Relaxed structures: SrNi2Si2N

Films of SrNi2Si2N with (100) faces were cut to different thicknesses. Each has the bulk's composition, and bare surfaces. Indices refer to the conventional cell of the ordered crystal (I4/mmm). The in-plane lattice was held at the bulk's, and all atoms relaxed.

SrNi2Si2N (I4/mmm), relaxed in PBEsol:
{"group": "I4/mmm", "cell": {"a": 3.797, "c": 11.856}, "sites": [["N", "2b", 0, 0, 0.5], ["Ni", "4d", 0, 0.5, 0.25], ["Si", "4e", 0, 0, 0.3541], ["Sr", "2a", 0, 0, 0]]}

The (100) surface of SrNi2Si2N (I4/mmm), 3.8 Å film, relaxed in r2SCAN:
12
Lattice="11.834 0 0 0 3.8263 0 0 0 14.9008" pbc="T T F"
Si 1.699 1.913 6.356
Si 10.135 1.913 6.356
N 0 1.913 6.585
Ni 2.788 0 6.736
Ni 9.046 0 6.736
Sr 5.917 1.913 6.671
Sr 0 0 8.23
Ni 3.129 1.913 8.165
Ni 8.705 1.913 8.165
N 5.917 0 8.315
Si 4.218 0 8.545
Si 7.616 0 8.545

The (100) surface of SrNi2Si2N (I4/mmm), 3.8 Å film, relaxed in PBEsol:
12
Lattice="11.8562 0 0 0 3.7971 0 0 0 14.9008" pbc="T T F"
Si 1.708 1.899 6.342
Si 10.148 1.899 6.342
N 0 1.899 6.561
Ni 2.803 0 6.736
Ni 9.054 0 6.736
Sr 5.928 1.899 6.711
Sr 0 0 8.189
Ni 3.126 1.899 8.165
Ni 8.731 1.899 8.165
N 5.928 0 8.34
Si 4.22 0 8.559
Si 7.636 0 8.559

The (100) surface of SrNi2Si2N (I4/mmm), 5.7 Å film, relaxed in r2SCAN:
18
Lattice="11.834 0 0 0 3.8263 0 0 0 16.8015" pbc="T T F"
Si 1.681 1.913 6.4
Si 10.153 1.913 6.4
N 0 1.913 6.537
Sr 5.917 1.913 6.522
Ni 2.809 0 6.707
Ni 9.025 0 6.707
Sr 0 0 8.401
Si 4.191 0 8.401
N 5.917 0 8.401
Si 7.643 0 8.401
Ni 2.995 1.913 8.401
Ni 8.839 1.913 8.401
Ni 2.809 0 10.095
Ni 9.025 0 10.095
N 0 1.913 10.265
Sr 5.917 1.913 10.28
Si 1.681 1.913 10.401
Si 10.153 1.913 10.401

The (100) surface of SrNi2Si2N (I4/mmm), 5.7 Å film, relaxed in PBEsol:
18
Lattice="11.8562 0 0 0 3.7971 0 0 0 16.8015" pbc="T T F"
Si 1.686 1.899 6.411
Si 10.171 1.899 6.411
N 0 1.899 6.547
Sr 5.928 1.899 6.547
Ni 2.822 0 6.705
Ni 9.034 0 6.705
Sr 0 0 8.401
Si 4.198 0 8.401
N 5.928 0 8.401
Si 7.658 0 8.401
Ni 2.995 1.899 8.401
Ni 8.861 1.899 8.401
Ni 2.822 0 10.096
Ni 9.034 0 10.096
N 0 1.899 10.255
Sr 5.928 1.899 10.254
Si 1.686 1.899 10.39
Si 10.171 1.899 10.39

The (100) surface of SrNi2Si2N (I4/mmm), 7.6 Å film, relaxed in r2SCAN:
24
Lattice="11.834 0 0 0 3.8263 0 0 0 18.7023" pbc="T T F"
Si 1.694 1.913 6.384
Si 10.14 1.913 6.384
N 0 1.913 6.505
Sr 5.917 1.913 6.589
Ni 2.811 0 6.738
Ni 9.023 0 6.738
Sr 0 0 8.28
N 5.917 0 8.362
Ni 2.98 1.913 8.387
Ni 8.854 1.913 8.387
Si 4.192 0 8.464
Si 7.642 0 8.464
Si 1.725 1.913 10.238
Si 10.109 1.913 10.238
Ni 2.937 0 10.315
Ni 8.897 0 10.315
N 0 1.913 10.34
Sr 5.917 1.913 10.422
Ni 3.106 1.913 11.964
Ni 8.728 1.913 11.964
Sr 0 0 12.113
N 5.917 0 12.197
Si 4.223 0 12.318
Si 7.611 0 12.318

The (100) surface of SrNi2Si2N (I4/mmm), 7.6 Å film, relaxed in PBEsol:
24
Lattice="11.8562 0 0 0 3.7971 0 0 0 18.7023" pbc="T T F"
Si 1.699 1.899 6.398
Si 10.157 1.899 6.398
N 0 1.899 6.518
Sr 5.928 1.899 6.626
Ni 2.828 0 6.74
Ni 9.028 0 6.74
Sr 0 0 8.282
N 5.928 0 8.379
Ni 2.985 1.899 8.386
Ni 8.871 1.899 8.386
Si 4.2 0 8.475
Si 7.657 0 8.475
Si 1.728 1.899 10.227
Si 10.128 1.899 10.227
Ni 2.943 0 10.317
Ni 8.913 0 10.317
N 0 1.899 10.324
Sr 5.928 1.899 10.42
Ni 3.1 1.899 11.963
Ni 8.756 1.899 11.963
Sr 0 0 12.076
N 5.928 0 12.184
Si 4.229 0 12.305
Si 7.627 0 12.305

The (100) surface of SrNi2Si2N (I4/mmm), 9.5 Å film, relaxed in r2SCAN:
30
Lattice="11.834 0 0 0 3.8263 0 0 0 20.603" pbc="T T F"
Si 1.689 1.913 6.38
Si 10.145 1.913 6.38
N 0 1.913 6.494
Sr 5.917 1.913 6.551
Ni 2.8 0 6.717
Ni 9.034 0 6.717
Sr 0 0 8.324
N 5.917 0 8.325
Si 4.184 0 8.431
Si 7.65 0 8.431
Ni 2.968 1.913 8.394
Ni 8.866 1.913 8.394
Ni 2.955 0 10.302
Ni 8.879 0 10.302
N 0 1.913 10.302
Si 1.723 1.913 10.302
Sr 5.917 1.913 10.302
Si 10.111 1.913 10.302
Si 4.184 0 12.172
Si 7.65 0 12.172
Ni 2.968 1.913 12.209
Ni 8.866 1.913 12.209
Sr 0 0 12.279
N 5.917 0 12.278
Ni 2.8 0 13.886
Ni 9.034 0 13.886
N 0 1.913 14.109
Sr 5.917 1.913 14.052
Si 1.689 1.913 14.223
Si 10.145 1.913 14.223

The (100) surface of SrNi2Si2N (I4/mmm), 9.5 Å film, relaxed in PBEsol:
30
Lattice="11.8562 0 0 0 3.7971 0 0 0 20.603" pbc="T T F"
Si 1.694 1.899 6.404
Si 10.162 1.899 6.404
N 0 1.899 6.518
Sr 5.928 1.899 6.59
Ni 2.818 0 6.726
Ni 9.039 0 6.726
Sr 0 0 8.336
Si 4.192 0 8.445
N 5.928 0 8.352
Si 7.664 0 8.445
Ni 2.97 1.899 8.402
Ni 8.886 1.899 8.402
Ni 2.953 0 10.302
Ni 8.903 0 10.302
N 0 1.899 10.302
Si 1.724 1.899 10.302
Sr 5.928 1.899 10.302
Si 10.132 1.899 10.302
Si 4.192 0 12.158
Si 7.664 0 12.158
Ni 2.97 1.899 12.201
Ni 8.886 1.899 12.201
Sr 0 0 12.267
N 5.928 0 12.251
Ni 2.818 0 13.877
Ni 9.039 0 13.877
Sr 5.928 1.899 14.013
N 0 1.899 14.085
Si 1.694 1.899 14.199
Si 10.162 1.899 14.199
